Relaxed structures: amorphous Ni50B38W12

A learned potential made each cell by melting and quenching, and DFT then relaxed it at 0 K.

A cell of the glass, with its volume free (38 B, 50 Ni and 12 W atoms), relaxed in r2SCAN:
100
Lattice="9.7923 0 0 0 9.7923 0 0 0 9.7923" pbc="T T T"
Ni 8.012 4.563 0.054
Ni 3.83 2.233 0.34
B 2.673 6.875 0.512
Ni 8.85 9.53 0.524
B 6.949 9.163 0.683
B 0.231 1.447 0.833
Ni 0.223 3.48 0.837
B 2.284 3.793 0.833
Ni 4.63 6.588 0.82
B 9.452 5.587 0.882
Ni 0.793 7.768 0.909
W 7.283 6.924 1.038
W 3.31 9.167 0.97
Ni 5.578 0.787 1.301
W 7.77 2.195 1.373
W 5.847 4.054 1.419
B 1.17 0.003 1.539
B 5.559 8.403 1.718
Ni 1.85 2.032 1.991
B 8.892 8.299 2.045
B 3.896 1.517 2.302
Ni 3.517 3.631 2.389
Ni 1.363 4.834 2.427
Ni 8.444 4.338 2.479
B 4.187 5.472 2.506
Ni 9.375 6.443 2.639
Ni 2.744 7.051 2.573
Ni 9.554 0.839 2.666
Ni 7.315 9.419 2.657
B 0.162 3.008 2.923
B 4.213 8.444 2.97
Ni 5.384 6.902 3.125
B 6.684 1.52 3.167
B 6.897 3.313 3.326
W 2.571 0.019 3.423
Ni 0.531 8.463 3.362
B 8.106 7.77 3.519
Ni 5.195 0.309 3.656
B 1.91 3.389 3.797
Ni 5.352 4.415 3.933
Ni 7.357 5.891 3.91
B 1.116 6.429 3.884
Ni 8.42 2.368 4.149
Ni 3.639 2.202 4.413
Ni 0.975 1.808 4.486
W 2.951 5.22 4.501
Ni 0.149 4.49 4.672
Ni 8.71 9.637 4.839
Ni 6.006 2.232 4.964
Ni 2.007 7.842 5.026
Ni 9.25 7.052 5.063
Ni 6.815 8.169 5.067
Ni 4.309 8.437 5.138
B 0.898 9.595 5.134
B 6.711 0.406 5.309
B 4.739 0.675 5.586
Ni 5.353 6.158 5.59
B 9.421 2.785 5.812
B 4.461 3.904 5.766
W 7.373 4.098 5.849
B 7.393 6.372 5.873
Ni 2.689 0.347 5.977
B 3.452 6.782 6.009
W 2.109 3.282 6.216
B 8.917 5.78 6.527
Ni 7.857 1.575 6.577
B 7.834 9.307 6.624
W 1.324 6.124 6.723
Ni 0.507 1.226 6.784
B 3.434 5.139 6.816
Ni 0.146 8.572 6.801
B 2.782 8.204 6.851
B 6.264 7.404 7.008
Ni 5.816 9.441 7.013
W 4.561 2.145 7.326
Ni 5.263 4.703 7.477
B 2.463 1.494 7.597
W 9.571 3.997 7.618
Ni 7.328 5.791 7.82
Ni 4.197 6.98 7.848
B 8.918 0.112 8.03
B 2.115 4.59 8.003
Ni 3.556 9.566 8.127
Ni 7.031 3.2 8.208
Ni 7.645 8.255 8.433
Ni 1.943 7.693 8.625
Ni 9.324 6.488 8.798
B 6.01 6.895 8.767
B 9.696 8.375 8.841
Ni 9.104 1.933 8.93
Ni 1.746 2.851 8.886
Ni 7.002 0.777 8.956
W 1.3 0.267 9.085
B 4.957 0.747 9.11
B 5.218 3.664 9.094
Ni 3.614 4.707 9.437
Ni 5.4 8.602 9.441
B 6.013 5.303 9.454
B 5.86 2.235 9.679
Ni 1.422 5.457 9.665

A cell of the glass, with its volume free (38 B, 50 Ni and 12 W atoms), relaxed in r2SCAN:
100
Lattice="9.7941 0 0 0 9.7941 0 0 0 9.7941" pbc="T T T"
Ni 3.722 5.694 0.016
Ni 4.686 2.09 0.078
Ni 6.921 4.938 0.051
Ni 1.977 7.376 0.141
B 1.5 5.38 0.264
B 4.941 4.057 0.446
Ni 9.425 0.64 0.695
B 0.3 8.483 0.667
W 6.777 0.774 0.826
Ni 8.272 2.869 0.762
Ni 4.453 9.382 0.83
Ni 7.973 8.341 0.955
B 1.331 1.796 1.096
B 7.755 6.356 1.132
W 5.589 6.972 1.125
Ni 1.968 9.627 1.353
B 8.421 4.831 1.57
Ni 9.764 6.599 1.565
W 0.611 3.788 1.819
B 4.65 4.975 1.805
B 4.69 1.316 1.954
Ni 2.996 2.549 2.002
B 6.062 8.797 2.019
W 6.089 3.022 2.147
B 1.646 7.754 2.128
W 2.409 5.646 2.315
Ni 9.722 8.942 2.635
B 8.046 7.186 2.742
B 8.333 3.718 2.885
Ni 3.632 7.972 2.883
B 7.598 9.055 2.917
W 8.449 1.413 2.961
Ni 6.938 5.344 2.982
B 4.731 6.151 3.052
B 1.902 9.101 3.289
Ni 5.937 0.42 3.427
Ni 3.512 0.546 3.372
Ni 1.196 1.259 3.361
B 2.031 3.609 3.429
B 4.59 2.232 3.588
Ni 4.022 4.271 3.634
Ni 9.249 5.604 3.806
Ni 1.283 7.303 4.059
W 6.136 7.592 4.064
Ni -0.001 3.264 4.341
B 6.948 1.804 4.403
B 9.583 0.036 4.523
Ni 8.663 7.897 4.527
B 4.543 9.109 4.546
B 5.454 5.479 4.596
Ni 5.925 3.469 4.722
B 7.922 4.239 4.664
Ni 3.736 6.738 5.039
W 2.836 2.395 5.102
W 1.774 4.971 5.171
Ni 2.599 9.037 5.213
Ni 7.736 0.114 5.448
B 0.983 0.93 5.429
B 0.132 6.616 5.661
Ni 5.582 1.184 5.808
Ni 7.817 2.634 5.925
B 5.67 6.531 5.983
B 1.887 7.134 6.009
Ni 4.308 4.551 6.141
Ni 9.027 4.957 6.216
B 3.835 0.359 6.301
Ni 5.148 8.514 6.33
Ni 6.714 4.901 6.484
W 0.271 8.729 6.484
B 5.877 3.035 6.731
Ni 0.82 3.261 6.758
W 7.589 7.416 6.828
B 3.123 5.979 6.899
Ni 2.074 0.795 7.071
Ni 9.375 1.328 7.169
B 6.624 9.548 7.164
Ni 3.974 2.334 7.33
B 2.684 4.184 7.279
Ni 2.84 7.934 7.63
W 1.119 5.836 7.787
Ni 4.998 6.478 7.854
Ni 6.524 1.558 8.045
B 2.092 2.56 7.979
B 8.149 5.573 8.016
Ni 8.031 3.491 8.131
Ni 4.425 0.111 8.171
Ni 5.249 4.052 8.336
Ni 8.213 9.502 8.42
Ni 6.133 8.434 8.826
Ni 0.974 9.314 8.783
Ni 9.283 7.372 8.947
B 8.4 1.625 8.961
B 7.292 6.827 9.092
Ni 0.446 2.535 9.186
B 4.154 7.752 9.274
B 2.922 9.149 9.271
Ni 2.584 1.306 9.425
Ni 2.558 3.761 9.433
Ni 9.393 4.908 9.547
B 6.469 2.969 9.614

A cell of the glass, with its volume free (38 B, 50 Ni and 12 W atoms), relaxed in r2SCAN:
100
Lattice="9.8048 0 0 0 9.8048 0 0 0 9.8048" pbc="T T T"
Ni 4.289 2.862 0.005
B 6.124 2.155 0.087
B 1.839 9.032 0.067
W 6.454 4.469 0.276
Ni 9.726 9.684 0.319
B 1.134 4.886 0.452
Ni 1.119 2.053 0.801
Ni 9.123 3.798 0.802
B 8.947 7.872 0.843
Ni 3.192 0.684 1.033
Ni 5.616 0.203 1.128
W 7.947 1.599 1.198
Ni 9.618 6.075 1.238
B 5.808 7.997 1.2
B 3.008 2.643 1.538
W 3.923 5.029 1.52
Ni 7.345 6.867 1.49
W 3.605 7.865 1.531
B 1.83 6.067 1.599
Ni 1.046 8.017 1.651
B 8.091 5.071 1.958
B 0.04 0.824 2.145
Ni 1.54 3.958 2.221
W 5.521 2.641 2.41
B 9.67 2.612 2.443
Ni 8.396 9.029 2.498
B 4.153 9.623 2.738
Ni 6.26 5.205 2.766
B 6.87 0.686 2.918
B 3.346 3.435 3.022
B 4.612 6.498 3.048
Ni 7.949 3.426 3.08
Ni 5.699 8.34 3.185
B 8.077 6.298 3.331
Ni 3.495 1.513 3.447
Ni 2.385 6.25 3.428
Ni 2.319 9.104 3.385
B 0.371 9.586 3.477
Ni 1.209 1.713 3.64
Ni 9.687 5.056 3.602
B 5.342 0.762 3.694
Ni 8.678 1.211 3.928
Ni 0.191 7.637 3.958
B 6.381 3.552 4.25
B 9.575 3.099 4.383
W 4.469 4.688 4.393
Ni 7.565 7.606 4.788
B 2.156 7.764 4.802
B 8.879 9.167 4.828
W 2.022 3.881 4.865
Ni 4.08 7.075 4.943
Ni 6.741 0.053 4.971
Ni 7.319 5.111 4.962
Ni 4.16 9.46 5.007
B 9.028 6.245 5.098
Ni 5.371 2.147 5.27
Ni 1.121 9.612 5.39
Ni 1.206 6.141 5.537
B 5.724 8.15 5.479
Ni 7.737 2.694 5.686
Ni 3.009 1.616 5.854
B 3.972 3.365 6.141
Ni 9.365 4.455 6.071
W 0.619 2.111 6.333
B 5.599 4.194 6.305
Ni 8.581 0.437 6.514
Ni 5.957 6.278 6.517
Ni 9.377 7.817 6.523
B 6.697 1.245 6.59
B 7.997 6.348 6.646
Ni 2.264 7.844 6.796
B 2.981 9.679 6.859
B 1.347 4.557 7.002
W 3.509 5.442 7.009
B 2.533 3.244 7.073
Ni 4.555 8.098 7.066
Ni 6.996 8.435 7.228
Ni 4.845 0.674 7.264
B 8.776 3.148 7.503
B 1.152 6.313 7.497
Ni 7.434 4.56 7.558
Ni 5.873 2.784 7.807
Ni 0.917 9.555 7.83
B 5.476 4.843 8.003
B 8.732 9.238 8.255
W 2.367 1.491 8.495
Ni 0.069 4.993 8.539
Ni 7.006 0.81 8.567
Ni 9.36 1.687 8.644
B 5.616 9.134 8.646
Ni 7.87 6.556 8.689
Ni 0.217 7.576 8.95
Ni 3.566 9.066 8.911
B 7.794 2.944 9.035
Ni 2.3 3.96 8.985
B 4.16 4.889 9.135
B 4.739 1.001 9.219
W 5.324 6.893 9.169
W 2.49 6.599 9.333
Ni 7.369 8.676 9.792

A cell of the glass, with its volume free (38 B, 50 Ni and 12 W atoms), relaxed in r2SCAN:
100
Lattice="9.804 0 0 0 9.804 0 0 0 9.804" pbc="T T T"
B 8.755 9.404 0.119
B 2.193 9.8 0.13
Ni 6.558 3.86 0.213
W 2.631 5.612 0.18
W 6.958 1.158 0.301
B 7.985 5.253 0.31
Ni 3.44 3.173 0.378
Ni 4.172 0.842 0.547
Ni 8.935 3.193 0.507
W 5.925 6.478 0.535
B 7.273 8.544 0.575
W 3.498 8.099 0.727
Ni 0.993 1.604 0.78
B 0.978 6.809 0.972
Ni 8.644 7.033 0.966
B 4.699 4.668 1.085
Ni 0.642 8.832 1.189
B 1.781 3.359 1.471
Ni 5.665 9.179 1.802
B 7.479 2.878 1.875
B 4.154 6.119 1.924
B 3.116 2.068 2.059
W 0.459 4.977 2.147
W 5.298 2.74 2.211
Ni 7.685 4.776 2.228
B 6.972 7.517 2.163
Ni 2.392 0.201 2.269
B 0.28 7.233 2.527
B 5.213 7.324 2.539
W 8.25 9.359 2.477
B 0.448 0.583 2.583
B 4.317 0.658 2.554
B 7.127 1.371 2.624
Ni 2.325 7.015 2.607
W 3.144 4.35 2.878
Ni 8.973 2.224 2.956
Ni 1.436 2.354 3.225
Ni 8.41 6.913 3.49
Ni 3.932 8.719 3.583
Ni 5.827 0.686 3.958
Ni 0.37 8.722 4.012
Ni 3.616 1.759 4.082
Ni 4.262 6.398 4.093
Ni 6.307 8.038 4.076
Ni 6.439 5.457 4.173
B 0.411 0.925 4.343
B 1.075 4.223 4.289
W 6.994 2.952 4.442
Ni 0.951 6.298 4.379
Ni 8.831 4.727 4.492
B 2.277 7.863 4.53
B 8.213 8.562 4.723
Ni 8.153 0.759 4.791
B 2.453 3.218 4.838
Ni 4.693 3.84 4.808
Ni 2.178 9.797 5.123
Ni 0.049 2.655 5.293
B 5.035 1.968 5.542
Ni 2.759 5.077 5.542
B 5.37 7.64 5.808
Ni 4.443 9.791 5.794
B 7.038 4.663 5.908
B 6.542 1.246 5.999
B 9.731 5.985 6.004
W 7.705 6.769 5.98
Ni 3.39 7.447 6.166
Ni 0.108 0.385 6.261
B 1.422 3.748 6.282
Ni 6.769 9.087 6.331
Ni 3.111 2.112 6.39
Ni 5.241 5.669 6.409
Ni 0.94 7.818 6.392
B 1.879 0.506 7.026
Ni 8.807 4.369 6.974
W 6.3 3.164 7.306
Ni 1.274 5.61 7.34
B 4.93 8.694 7.311
Ni 7.922 1.064 7.477
B 3.362 5.603 7.455
B 9.227 6.513 7.64
B 6.285 7.438 7.604
Ni 5.244 0.955 7.858
W 0.393 2.481 7.852
Ni 2.538 3.822 8.012
B 2.444 7.125 8.012
B 4.108 2.643 8.144
Ni 3.06 9.041 8.065
Ni 7.135 5.579 8.248
Ni 4.432 6.995 8.369
Ni 8.11 8.061 8.426
B 8.065 2.817 8.535
Ni 2.534 1.478 8.639
Ni 4.73 4.579 8.635
Ni 0.512 0.004 8.654
Ni 0.775 7.473 8.925
Ni 5.732 8.815 9.156
B 8.963 1.334 9.3
Ni 9.741 5.209 9.261
B 5.213 2.391 9.465
B 1.214 3.612 9.677

A cell of the glass, with its volume free (38 B, 50 Ni and 12 W atoms), relaxed in r2SCAN:
100
Lattice="9.8164 0 0 0 9.8164 0 0 0 9.8164" pbc="T T T"
Ni 8.593 8.35 0.109
Ni 0.037 3.148 0.261
Ni 8.758 0.963 0.432
B 7.422 5.059 0.476
B 0.941 4.946 0.643
Ni 6.353 1.018 0.719
Ni 5.418 5.622 0.747
Ni 3.711 7.706 0.732
W 4.719 3.09 0.753
B 2.435 9.278 0.821
Ni 7.484 3.138 0.93
Ni 0.906 7.08 1.022
Ni 6.099 8.306 1.081
B 0.715 1.706 1.34
Ni 2.959 5.422 1.324
Ni 2.716 1.616 1.373
Ni 7.523 6.546 1.822
Ni 9.077 4.697 1.903
B 4.706 1.27 2.015
B 8.922 7.915 1.98
W 0.705 9.476 2.118
Ni 1.424 3.448 2.211
B 4.466 6.582 2.216
B 4.59 4.716 2.297
Ni 7.864 9.599 2.327
B 1.232 5.492 2.356
B 5.734 9.721 2.425
Ni 3.548 9.474 2.524
Ni 6.549 4.335 2.813
W 9.076 2.138 2.883
Ni 6.534 1.766 3.052
Ni 9.751 6.621 3.201
W 2.584 7.215 3.359
Ni 5.376 7.91 3.431
W 4.131 2.941 3.515
B 6.701 6.195 3.593
B 1.955 9.306 3.85
Ni 2.443 4.803 3.884
B 6.757 9.501 3.944
Ni 7.899 7.804 3.995
B 0.572 0.502 4.135
B 1.601 2.99 4.121
Ni 4.704 5.58 4.076
Ni 4.93 0.457 4.355
Ni 9.712 4.205 4.412
Ni 2.573 1.294 4.501
B 6.566 4.882 4.767
B 1.053 5.912 4.771
Ni 8.548 0.164 4.9
Ni 7.568 2.961 4.873
B 5.708 2.165 5.001
B 9.069 6.249 5.111
B 4.502 7.365 5.124
B 7.237 6.454 5.249
W 0.629 8.052 5.221
Ni 3.251 8.862 5.272
B 6.766 0.843 5.401
Ni 0.397 2.031 5.438
Ni 6.232 8.5 5.736
B 1.375 0.254 5.783
B 4.053 2.036 5.765
Ni 2.639 3.446 5.842
Ni 5.233 3.848 5.889
W 2.826 6.365 6.194
B 9.044 3.362 6.275
Ni 7.727 4.874 6.382
Ni 5.59 6.212 6.446
B 7.677 9.567 6.713
W 0.447 5.244 6.825
Ni 5.366 1.018 6.852
B 2.139 8.714 6.891
Ni 7.966 1.683 7.011
W 8.338 7.398 7.048
Ni 2.774 0.866 7.161
B 4.233 4.865 7.31
B 0.988 7.418 7.369
Ni 4.238 8.64 7.442
W 9.805 9.633 7.496
B 2.461 4.445 7.598
B 6.011 7.747 7.644
Ni 1.094 2.711 7.725
Ni 4.034 2.867 7.883
Ni 8.624 3.67 8.192
W 6.242 4.134 8.471
Ni 4.296 6.517 8.478
Ni 6.763 9.485 8.519
B 9.325 1.807 8.579
B 5.754 1.898 8.716
Ni 1.816 5.956 8.851
B 0.179 7.533 8.9
Ni 2.059 8.347 8.855
B 2.688 1.914 8.97
B 7.485 2.097 9.02
Ni 6.911 6.732 9.06
B 4.056 4.7 9.174
B 5.252 8.137 9.184
Ni 9.158 5.72 9.335
W 4.182 0.36 9.448
Ni 1.239 0.747 9.464
Ni 2.359 3.715 9.582

A cell of the glass, with its volume free (38 B, 50 Ni and 12 W atoms), relaxed in r2SCAN:
100
Lattice="9.7936 0 0 0 9.7936 0 0 0 9.7936" pbc="T T T"
Ni 1.193 6.714 0.125
Ni 6.753 7.821 0.134
Ni 7.449 2.979 0.327
Ni 5.218 4.174 0.566
W 3.212 1.84 0.756
Ni 2.844 8.605 0.783
B 9.502 3.576 0.922
Ni 5.084 9.782 0.857
Ni 7.357 5.369 0.973
B 3.231 4.071 1.059
B 8.499 7.302 1.228
W 4.032 6.292 1.393
B 2.043 5.233 1.472
Ni 1.183 0.559 1.573
B 6.647 1.316 1.602
Ni 0.008 5.398 1.783
Ni 8.787 1.738 1.892
Ni 1.466 3.203 2.004
B 1.989 6.883 1.966
Ni 7.863 9.222 1.992
B 8.315 3.871 2.153
B 3.441 0.076 2.307
Ni 0.352 7.985 2.32
B 5.773 5.204 2.417
Ni 6.805 6.997 2.531
Ni 6.421 3.291 2.616
Ni 4.891 1.501 2.697
B 9.587 0.036 2.936
B 8.649 6.619 2.851
Ni 3.755 3.6 2.956
Ni 2.954 8.087 3.204
W 5.502 8.875 3.251
B 4.952 6.56 3.375
Ni 2.321 1.406 3.496
Ni 2.098 5.368 3.533
B 8.122 2.874 3.651
Ni 7.099 1.116 3.757
Ni 0.022 3.858 3.752
B 1.986 3.305 3.978
Ni 7.692 5.08 3.957
B 3.709 0.19 4.087
Ni 9.463 1.461 4.195
B 5.155 2.697 4.288
Ni 0.051 6.289 4.311
Ni 5.338 4.73 4.402
W 8.328 8.402 4.353
Ni 1.089 9.255 4.608
B 5.375 0.85 4.75
B 1.735 7.31 4.671
Ni 3.627 6.542 4.922
W 6.192 7.066 5.226
B 6.579 9.392 5.246
B 1.17 4.24 5.27
Ni 3.214 3.915 5.492
Ni 1.363 2.114 5.615
Ni 3.895 1.619 5.728
Ni 8.32 3.232 5.676
Ni 4.431 8.941 5.665
B 0.219 7.738 5.815
B 6.749 4.795 5.909
B 2.453 0.345 6.044
Ni 8.285 0.56 6.02
Ni 5.852 2.974 6.208
Ni 1.557 5.898 6.181
W 8.724 5.729 6.416
Ni 2.29 8.168 6.472
B 4.008 7.228 6.669
Ni 4.864 5.38 6.825
B 9.522 1.96 6.947
Ni 6.012 0.363 6.987
Ni 0.636 3.842 7.195
B 6.705 6.138 7.155
Ni 0.787 0.13 7.259
B 4.282 3.364 7.304
W 7.902 8.198 7.385
B 8.564 3.632 7.726
Ni 7.543 2.064 7.765
Ni 2.861 4.752 7.791
Ni 0.452 7.401 7.796
Ni 5.522 7.623 7.813
W 2.433 2.149 7.881
B 8.681 0.467 8.003
W 3.65 9.642 8.147
Ni 6.674 4.367 8.191
B 1.075 5.566 8.19
Ni 3.285 6.992 8.558
B 7.434 6.182 8.689
W 5.29 1.959 8.841
B 1.773 8.503 8.771
B 5.844 9.332 8.837
B 4.419 5.289 8.911
Ni 9.11 4.939 9.079
W 0.062 1.955 9.237
B 3.708 3.567 9.165
B 1.761 0.403 9.333
B 8.762 7.025 9.266
Ni 1.534 4.099 9.617
Ni 7.363 0.537 9.665
B 4.675 8.012 9.692
W 9.556 9.028 9.701
